Relaxed structures from a DFT study of In on Ga's site at the threading edge (a-type) dislocation in GaN (P63mc)

They can include metastable forms and reference structures, such as a clean host or a free molecule. Learned potentials proposed many of the starting structures, and made any amorphous part.

The defect in the dipole's cell (Ga339InN340, charge +2, net moment 2 μB), relaxed in r2SCAN:
680
Lattice="27.1054 0 -0.0001 1.511 27.6512 -0.0001 0 0 10.3674" pbc="T T T"
Ga 16.19 1.61 0
Ga 19.525 1.554 0
Ga 22.87 1.61 0
Ga 12.818 1.768 0.001
Ga 26.256 1.755 0.001
Ga 2.561 1.932 0.001
Ga 9.425 1.942 0.001
Ga 5.997 2.108 0.001
Ga 4.135 4.712 0.011
Ga 7.857 4.729 0.012
Ga 1.948 7.348 -0.001
Ga 10.044 7.396 -0.001
Ga 17.972 9.796 0.001
Ga 21.076 9.762 0.001
Ga 24.17 9.842 0.002
Ga 14.908 9.935 0
Ga 27.199 10.043 0.003
Ga 11.894 10.125 0.002
Ga 3.006 10.39 0.002
Ga 8.978 10.43 0.002
Ga 5.991 10.624 0.001
Ga 19.518 12.527 0.004
Ga 22.582 12.55 0.004
Ga 16.493 12.68 0.001
Ga 25.591 12.759 0.002
Ga 13.499 12.888 0
Ga 1.443 13.06 0.001
Ga 10.528 13.124 0.001
Ga 4.448 13.283 0.003
Ga 7.518 13.303 0.003
Ga 21.039 15.233 0.008
Ga 18.048 15.402 0.004
Ga 24.021 15.454 0.005
Ga 15.074 15.652 0.001
Ga 26.98 15.766 0.002
Ga 12.079 15.859 0.002
Ga 2.892 15.98 0.003
Ga 9.048 16.019 0.003
Ga 5.968 16.063 0.002
Ga 19.642 18.056 0.018
Ga 22.42 18.088 0.02
Ga 16.723 18.401 0.01
Ga 25.33 18.475 0.011
Ga 13.697 18.598 0.004
Ga 1.27 18.685 0.005
Ga 10.623 18.746 0.002
Ga 4.376 18.798 0.002
Ga 7.506 18.817 0.002
Ga 23.239 21.151 0.019
Ga 15.559 21.282 0.005
Ga 26.508 21.337 0.004
Ga 12.333 21.444 0
Ga 2.656 21.489 0
Ga 9.116 21.54 0
Ga 5.892 21.557 0
Ga 24.573 23.927 0.009
Ga 14.13 24.076 0.003
Ga 27.961 24.104 0.002
Ga 4.202 24.242 0
Ga 10.804 24.224 0
Ga 7.507 24.281 0
Ga 19.348 26.492 0.005
Ga 22.738 26.512 0.001
Ga 15.933 26.668 0.004
Ga 26.154 26.673 0.003
Ga 2.451 26.843 0.002
Ga 12.55 26.837 0.002
Ga 5.838 26.988 0.001
Ga 9.176 26.986 0.001
N 5.208 7.795 1.937
N 6.786 7.806 1.937
N 17.976 9.806 1.945
N 21.08 9.77 1.945
N 14.903 9.946 1.947
N 24.175 9.852 1.945
N 11.873 10.138 1.946
N 27.217 10.052 1.945
N 3.038 10.377 1.927
N 8.942 10.418 1.928
N 5.989 10.652 1.913
N 19.526 12.547 1.938
N 22.576 12.571 1.937
N 16.501 12.693 1.941
N 25.582 12.773 1.94
N 13.506 12.906 1.944
N 1.435 13.068 1.938
N 10.532 13.133 1.939
N 4.437 13.296 1.933
N 7.526 13.316 1.933
N 21.04 15.275 1.925
N 18.045 15.411 1.935
N 24.019 15.471 1.936
N 15.08 15.669 1.944
N 26.971 15.782 1.943
N 12.087 15.874 1.943
N 2.883 15.991 1.941
N 9.057 16.031 1.941
N 5.968 16.07 1.941
N 19.578 18.072 1.92
N 22.481 18.131 1.923
N 16.683 18.41 1.945
N 25.361 18.496 1.945
N 13.681 18.613 1.946
N 1.282 18.695 1.945
N 4.38 18.801 1.946
N 7.508 18.82 1.946
N 10.621 18.754 1.946
N 18.545 21.031 1.889
N 23.462 21.172 1.942
N 21.208 23.712 1.945
N 17.4 23.93 1.934
N 19.526 1.528 1.965
N 16.195 1.582 1.966
N 22.872 1.585 1.965
N 12.813 1.75 1.965
N 26.26 1.729 1.965
N 2.566 1.909 1.968
N 9.42 1.923 1.968
N 5.997 2.086 1.977
N 17.883 4.274 1.959
N 21.168 4.261 1.959
N 24.482 4.337 1.961
N 14.586 4.366 1.962
N 0.739 4.495 1.966
N 11.238 4.534 1.967
N 4.174 4.705 1.98
N 7.816 4.723 1.981
N 19.525 7.002 1.953
N 22.739 7.025 1.953
N 16.321 7.067 1.954
N 25.966 7.143 1.954
N 13.115 7.206 1.956
N 2.105 7.36 1.952
N 9.882 7.409 1.953
N 15.477 21.29 1.956
N 26.579 21.34 1.953
N 12.308 21.443 1.952
N 2.677 21.482 1.953
N 5.897 21.549 1.953
N 9.111 21.535 1.953
N 24.596 23.909 1.972
N 14.111 24.063 1.963
N 27.968 24.083 1.962
N 4.202 24.222 1.961
N 10.8 24.209 1.961
N 7.506 24.266 1.96
N 19.358 26.443 1.977
N 22.749 26.491 1.971
N 26.157 26.644 1.966
N 15.924 26.654 1.967
N 2.45 26.815 1.965
N 12.549 26.815 1.965
N 5.834 26.966 1.967
N 9.179 26.966 1.967
Ga 19.894 19.887 2.505
Ga 22.135 19.958 2.51
Ga 17.854 0.669 2.592
Ga 21.21 0.694 2.594
Ga 14.466 0.836 2.595
Ga 24.596 0.83 2.594
Ga 0.893 0.999 2.596
Ga 11.084 1.001 2.595
Ga 4.31 1.165 2.594
Ga 7.682 1.166 2.594
Ga 16.22 3.433 2.592
Ga 19.522 3.379 2.592
Ga 22.838 3.429 2.593
Ga 12.882 3.586 2.595
Ga 26.19 3.564 2.595
Ga 2.482 3.741 2.603
Ga 9.504 3.758 2.602
Ga 5.997 3.955 2.609
Ga 17.909 6.117 2.592
Ga 21.137 6.103 2.592
Ga 14.686 6.209 2.592
Ga 24.378 6.175 2.592
Ga 0.529 6.327 2.595
Ga 11.453 6.37 2.595
Ga 3.799 6.509 2.608
Ga 8.197 6.531 2.608
Ga 19.52 8.839 2.594
Ga 16.4 8.907 2.594
Ga 22.652 8.861 2.594
Ga 13.323 9.05 2.596
Ga 25.76 8.977 2.597
Ga 1.699 9.186 2.603
Ga 10.294 9.244 2.602
Ga 4.606 9.572 2.61
Ga 7.384 9.589 2.61
Ga 17.977 11.635 2.594
Ga 21.058 11.595 2.594
Ga 24.135 11.681 2.595
Ga 14.942 11.788 2.594
Ga 27.152 11.895 2.594
Ga 11.945 11.992 2.594
Ga 3.005 12.206 2.597
Ga 8.975 12.247 2.597
Ga 5.988 12.42 2.601
Ga 19.509 14.358 2.593
Ga 22.579 14.381 2.594
Ga 16.493 14.522 2.592
Ga 25.583 14.603 2.592
Ga 13.518 14.754 2.592
Ga 1.437 14.901 2.594
Ga 10.528 14.968 2.593
Ga 4.445 15.105 2.596
Ga 7.507 15.125 2.596
Ga 21.044 17.062 2.583
Ga 18.046 17.223 2.591
Ga 24.017 17.285 2.592
Ga 15.115 17.512 2.593
Ga 26.939 17.618 2.595
Ga 12.109 17.713 2.592
Ga 2.861 17.815 2.594
Ga 5.951 17.893 2.593
Ga 9.05 17.856 2.593
Ga 16.948 20.229 2.595
Ga 25.086 20.311 2.594
Ga 13.843 20.445 2.588
Ga 1.12 20.518 2.589
Ga 4.308 20.629 2.59
Ga 7.502 20.649 2.59
Ga 10.686 20.584 2.589
In 19.237 22.945 2.561
Ga 22.965 22.957 2.599
Ga 15.726 23.121 2.588
Ga 26.34 23.161 2.589
Ga 2.571 23.311 2.59
Ga 12.418 23.276 2.589
Ga 5.866 23.382 2.59
Ga 9.14 23.369 2.59
Ga 21.086 25.587 2.593
Ga 17.571 25.736 2.592
Ga 24.496 25.745 2.594
Ga 14.196 25.897 2.592
Ga 27.897 25.915 2.593
Ga 10.834 26.049 2.592
Ga 4.172 26.06 2.592
Ga 7.507 26.107 2.592
N 17.912 6.121 4.545
N 21.132 6.11 4.545
N 14.707 6.21 4.544
N 24.356 6.18 4.544
N 0.457 6.322 4.544
N 11.528 6.361 4.545
N 3.572 6.49 4.53
N 8.429 6.509 4.531
N 19.517 8.835 4.538
N 16.401 8.898 4.538
N 22.648 8.857 4.537
N 13.337 9.034 4.538
N 25.748 8.965 4.537
N 1.668 9.165 4.537
N 10.328 9.218 4.538
N 4.542 9.537 4.512
N 7.451 9.553 4.513
N 17.967 11.621 4.533
N 21.058 11.585 4.533
N 24.145 11.666 4.532
N 14.935 11.773 4.535
N 27.161 11.879 4.535
N 11.938 11.971 4.537
N 3.005 12.192 4.527
N 8.976 12.232 4.528
N 5.989 12.374 4.518
N 19.499 14.336 4.524
N 22.591 14.359 4.524
N 16.49 14.516 4.532
N 25.591 14.594 4.531
N 13.514 14.738 4.537
N 1.443 14.888 4.532
N 10.52 14.953 4.534
N 4.451 15.084 4.529
N 7.499 15.104 4.53
N 21.041 16.999 4.501
N 18.081 17.232 4.522
N 23.989 17.285 4.523
N 15.146 17.508 4.539
N 26.917 17.61 4.538
N 12.118 17.702 4.539
N 2.853 17.806 4.537
N 9.048 17.846 4.537
N 5.947 17.885 4.537
N 13.903 20.444 4.548
N 28.175 20.519 4.548
N 4.292 20.633 4.545
N 10.702 20.585 4.546
N 7.501 20.652 4.545
N 17.85 0.693 4.559
N 21.205 0.703 4.561
N 14.471 0.849 4.558
N 24.593 0.854 4.557
N 0.894 1.029 4.559
N 11.084 1.026 4.559
N 4.316 1.202 4.565
N 7.676 1.201 4.565
N 16.218 3.449 4.553
N 19.522 3.393 4.553
N 22.836 3.444 4.553
N 12.887 3.6 4.555
N 26.185 3.585 4.555
N 2.477 3.765 4.565
N 9.51 3.777 4.565
N 5.997 4.023 4.582
N 20.239 19.846 4.561
N 21.807 19.866 4.558
N 17.138 20.245 4.559
N 24.928 20.305 4.554
N 22.875 22.958 4.576
N 15.783 23.126 4.563
N 26.307 23.17 4.558
N 2.559 23.328 4.553
N 12.437 23.288 4.554
N 5.863 23.398 4.551
N 9.144 23.382 4.551
N 21.047 25.579 4.572
N 17.604 25.733 4.563
N 24.479 25.757 4.562
N 14.206 25.916 4.557
N 27.89 25.939 4.557
N 4.174 26.089 4.557
N 7.507 26.13 4.556
N 10.833 26.073 4.558
N 19.228 22.94 4.717
Ga 4.882 7.718 5.101
Ga 7.115 7.733 5.102
Ga 16.191 1.609 5.184
Ga 19.524 1.552 5.183
Ga 22.869 1.607 5.185
Ga 12.819 1.765 5.185
Ga 26.255 1.753 5.185
Ga 2.56 1.929 5.186
Ga 9.427 1.939 5.186
Ga 5.997 2.11 5.185
Ga 17.884 4.287 5.182
Ga 21.165 4.277 5.182
Ga 14.594 4.379 5.181
Ga 24.471 4.352 5.181
Ga 0.715 4.504 5.181
Ga 11.264 4.538 5.18
Ga 4.126 4.723 5.19
Ga 7.866 4.739 5.19
Ga 19.523 7.006 5.181
Ga 22.722 7.029 5.181
Ga 16.334 7.067 5.181
Ga 25.914 7.142 5.181
Ga 13.167 7.203 5.18
Ga 1.948 7.35 5.187
Ga 10.044 7.397 5.187
Ga 17.973 9.796 5.184
Ga 21.075 9.762 5.184
Ga 24.167 9.843 5.186
Ga 14.91 9.936 5.184
Ga 27.195 10.043 5.186
Ga 11.897 10.126 5.185
Ga 3.009 10.38 5.184
Ga 8.974 10.419 5.184
Ga 5.991 10.585 5.174
Ga 19.518 12.527 5.186
Ga 22.581 12.551 5.186
Ga 16.494 12.681 5.184
Ga 25.589 12.76 5.185
Ga 13.501 12.89 5.184
Ga 1.442 13.06 5.184
Ga 10.529 13.124 5.184
Ga 4.45 13.274 5.186
Ga 7.516 13.293 5.186
Ga 21.038 15.235 5.183
Ga 18.049 15.404 5.183
Ga 24.019 15.457 5.184
Ga 15.076 15.654 5.185
Ga 26.979 15.767 5.185
Ga 12.08 15.86 5.185
Ga 2.893 15.977 5.186
Ga 9.047 16.017 5.186
Ga 5.968 16.06 5.186
Ga 19.644 18.075 5.17
Ga 22.414 18.105 5.17
Ga 16.728 18.406 5.188
Ga 25.327 18.477 5.19
Ga 13.698 18.6 5.187
Ga 1.269 18.685 5.188
Ga 10.623 18.745 5.186
Ga 4.376 18.797 5.186
Ga 7.506 18.816 5.186
Ga 18.853 21.101 5.215
Ga 23.207 21.137 5.18
Ga 15.569 21.285 5.178
Ga 26.503 21.336 5.18
Ga 12.336 21.444 5.183
Ga 2.655 21.489 5.184
Ga 9.117 21.539 5.184
Ga 5.892 21.556 5.184
Ga 21.055 23.714 5.233
Ga 17.519 23.899 5.22
Ga 24.562 23.92 5.192
Ga 14.138 24.075 5.185
Ga 27.958 24.103 5.186
Ga 4.201 24.241 5.184
Ga 10.806 24.223 5.184
Ga 7.507 24.281 5.184
Ga 19.349 26.491 5.182
Ga 22.735 26.504 5.187
Ga 15.936 26.661 5.186
Ga 26.151 26.669 5.187
Ga 2.449 26.841 5.186
Ga 12.552 26.835 5.185
Ga 5.838 26.988 5.184
Ga 9.177 26.985 5.184
N 19.525 1.527 7.148
N 16.195 1.582 7.15
N 22.866 1.576 7.149
N 12.817 1.742 7.15
N 26.257 1.725 7.149
N 17.883 4.272 7.143
N 21.168 4.26 7.143
N 24.48 4.334 7.145
N 14.586 4.365 7.145
N 0.738 4.493 7.149
N 11.24 4.53 7.15
N 19.525 7.001 7.137
N 22.739 7.024 7.137
N 16.32 7.066 7.138
N 25.965 7.141 7.14
N 13.116 7.206 7.141
N 2.105 7.358 7.146
N 9.882 7.407 7.147
N 17.976 9.805 7.129
N 21.08 9.768 7.128
N 14.904 9.947 7.131
N 24.175 9.851 7.129
N 11.874 10.139 7.131
N 27.216 10.052 7.13
N 3.037 10.378 7.115
N 8.942 10.418 7.115
N 5.989 10.656 7.091
N 19.525 12.544 7.121
N 22.576 12.567 7.121
N 16.503 12.696 7.125
N 25.581 12.773 7.124
N 13.508 12.909 7.129
N 1.434 13.069 7.123
N 10.533 13.134 7.124
N 4.436 13.298 7.116
N 7.527 13.318 7.116
N 21.037 15.263 7.105
N 18.051 15.416 7.117
N 24.014 15.469 7.117
N 15.086 15.677 7.128
N 26.967 15.784 7.127
N 12.089 15.877 7.127
N 2.881 15.993 7.124
N 9.059 16.032 7.124
N 5.968 16.071 7.124
N 19.592 18.074 7.096
N 22.461 18.106 7.097
N 16.704 18.428 7.126
N 25.348 18.497 7.128
N 13.69 18.616 7.129
N 1.276 18.696 7.128
N 4.379 18.802 7.129
N 7.509 18.82 7.13
N 10.625 18.755 7.129
N 23.402 21.159 7.125
N 15.501 21.294 7.13
N 26.565 21.342 7.133
N 12.319 21.443 7.136
N 2.672 21.482 7.136
N 5.896 21.549 7.137
N 9.115 21.534 7.137
N 14.133 24.058 7.145
N 27.96 24.08 7.146
N 4.2 24.221 7.145
N 10.807 24.207 7.145
N 7.507 24.266 7.144
N 15.94 26.632 7.15
N 2.448 26.813 7.149
N 12.554 26.811 7.149
N 2.566 1.909 7.154
N 9.421 1.922 7.154
N 5.997 2.084 7.162
N 4.173 4.707 7.162
N 7.817 4.725 7.163
N 5.215 7.797 7.152
N 6.779 7.807 7.153
N 18.651 21.127 7.157
N 21.055 23.642 7.204
N 17.512 23.874 7.183
N 24.564 23.894 7.155
N 19.355 26.455 7.153
N 22.727 26.464 7.156
N 26.148 26.635 7.151
N 5.834 26.965 7.151
N 9.181 26.965 7.151
Ga 17.853 0.672 7.776
Ga 21.201 0.679 7.775
Ga 14.472 0.824 7.776
Ga 24.592 0.825 7.777
Ga 0.893 0.998 7.779
Ga 11.086 0.999 7.778
Ga 4.31 1.164 7.777
Ga 7.683 1.165 7.777
Ga 16.219 3.432 7.776
Ga 19.523 3.378 7.776
Ga 22.836 3.423 7.776
Ga 12.883 3.582 7.777
Ga 26.189 3.562 7.777
Ga 2.485 3.745 7.782
Ga 9.501 3.761 7.781
Ga 5.997 3.956 7.783
Ga 17.909 6.116 7.776
Ga 21.137 6.101 7.775
Ga 14.686 6.209 7.775
Ga 24.378 6.172 7.775
Ga 0.532 6.325 7.772
Ga 11.45 6.368 7.772
Ga 3.826 6.525 7.774
Ga 8.17 6.545 7.774
Ga 19.52 8.838 7.777
Ga 16.4 8.906 7.778
Ga 22.652 8.86 7.778
Ga 13.323 9.05 7.779
Ga 25.761 8.975 7.78
Ga 1.701 9.184 7.782
Ga 10.293 9.242 7.781
Ga 4.611 9.558 7.764
Ga 7.379 9.574 7.763
Ga 17.976 11.633 7.778
Ga 21.058 11.592 7.778
Ga 24.135 11.679 7.779
Ga 14.943 11.79 7.777
Ga 27.152 11.895 7.777
Ga 11.946 11.993 7.776
Ga 3.006 12.205 7.776
Ga 8.974 12.246 7.775
Ga 5.988 12.419 7.775
Ga 19.507 14.35 7.778
Ga 22.579 14.374 7.778
Ga 16.495 14.524 7.776
Ga 25.583 14.602 7.776
Ga 13.522 14.758 7.775
Ga 1.436 14.902 7.776
Ga 10.529 14.969 7.776
Ga 4.444 15.106 7.778
Ga 7.507 15.127 7.778
Ga 21.037 17.03 7.775
Ga 18.045 17.22 7.776
Ga 24.02 17.273 7.777
Ga 15.126 17.521 7.776
Ga 26.935 17.619 7.778
Ga 12.114 17.715 7.775
Ga 2.858 17.817 7.777
Ga 5.951 17.894 7.776
Ga 9.052 17.857 7.776
Ga 19.827 19.821 7.771
Ga 22.229 19.86 7.766
Ga 16.966 20.25 7.772
Ga 25.085 20.314 7.774
Ga 13.856 20.447 7.771
Ga 28.22 20.519 7.772
Ga 4.306 20.629 7.773
Ga 7.504 20.65 7.773
Ga 10.691 20.585 7.772
Ga 19.169 22.929 7.801
Ga 22.92 22.95 7.785
Ga 15.749 23.117 7.774
Ga 26.328 23.162 7.774
Ga 2.567 23.311 7.773
Ga 12.429 23.275 7.772
Ga 5.866 23.382 7.774
Ga 9.143 23.368 7.773
Ga 21.043 25.565 7.778
Ga 17.599 25.724 7.778
Ga 24.483 25.735 7.776
Ga 14.204 25.893 7.776
Ga 27.893 25.913 7.777
Ga 10.837 26.048 7.775
Ga 4.171 26.06 7.776
Ga 7.508 26.107 7.775
N 17.85 0.694 9.745
N 21.206 0.707 9.741
N 14.469 0.853 9.739
N 24.594 0.856 9.74
N 0.895 1.032 9.742
N 11.082 1.029 9.742
N 4.316 1.203 9.748
N 7.676 1.202 9.748
N 19.522 3.395 9.736
N 22.837 3.446 9.736
N 16.217 3.45 9.737
N 12.884 3.602 9.738
N 26.187 3.587 9.738
N 2.483 3.773 9.747
N 9.503 3.786 9.748
N 17.911 6.122 9.729
N 21.133 6.11 9.729
N 14.702 6.211 9.728
N 24.361 6.181 9.728
N 0.469 6.32 9.725
N 11.515 6.359 9.725
N 3.631 6.499 9.719
N 8.367 6.519 9.719
N 19.517 8.835 9.721
N 16.399 8.898 9.721
N 22.649 8.857 9.721
N 13.332 9.034 9.721
N 25.753 8.965 9.72
N 1.68 9.164 9.72
N 10.316 9.217 9.721
N 4.563 9.556 9.69
N 7.431 9.573 9.69
N 17.967 11.621 9.716
N 21.059 11.585 9.716
N 24.146 11.666 9.716
N 14.933 11.772 9.719
N 27.165 11.877 9.718
N 11.935 11.969 9.72
N 3.011 12.193 9.709
N 8.971 12.233 9.709
N 5.988 12.392 9.697
N 19.5 14.337 9.708
N 22.592 14.36 9.708
N 16.49 14.515 9.714
N 25.592 14.592 9.714
N 13.512 14.736 9.72
N 1.445 14.887 9.716
N 10.519 14.953 9.717
N 4.451 15.089 9.712
N 7.499 15.109 9.712
N 21.043 17 9.688
N 18.082 17.233 9.703
N 23.99 17.284 9.704
N 15.145 17.506 9.721
N 26.918 17.609 9.72
N 12.117 17.701 9.722
N 2.853 17.807 9.72
N 9.048 17.847 9.72
N 5.947 17.887 9.72
N 20.243 19.839 9.71
N 21.822 19.865 9.712
N 17.117 20.234 9.718
N 24.931 20.302 9.728
N 13.9 20.442 9.731
N 28.175 20.52 9.73
N 4.291 20.633 9.728
N 10.701 20.585 9.729
N 7.501 20.653 9.728
N 22.891 22.955 9.745
N 15.764 23.118 9.736
N 26.309 23.169 9.74
N 2.559 23.328 9.736
N 12.433 23.288 9.736
N 5.863 23.398 9.734
N 9.143 23.383 9.734
N 21.047 25.595 9.748
N 17.603 25.75 9.74
N 24.48 25.76 9.744
N 14.205 25.917 9.741
N 27.891 25.941 9.74
N 4.174 26.09 9.741
N 7.507 26.131 9.74
N 10.833 26.074 9.741
N 5.997 4.026 9.763
N 19.214 22.936 9.786
Ga 17.883 4.288 10.365
Ga 21.166 4.278 10.365
Ga 14.593 4.379 10.365
Ga 24.472 4.353 10.365
Ga 0.717 4.502 10.366
Ga 11.262 4.536 10.366
Ga 19.523 7.006 10.365
Ga 22.724 7.03 10.365
Ga 16.332 7.068 10.364
Ga 25.919 7.143 10.364
Ga 13.163 7.203 10.363
Ga 4.798 7.804 10.357
Ga 7.198 7.821 10.358
Ga 18.808 21.1 10.356
Ga 21.094 23.726 10.353
Ga 17.486 23.912 10.358
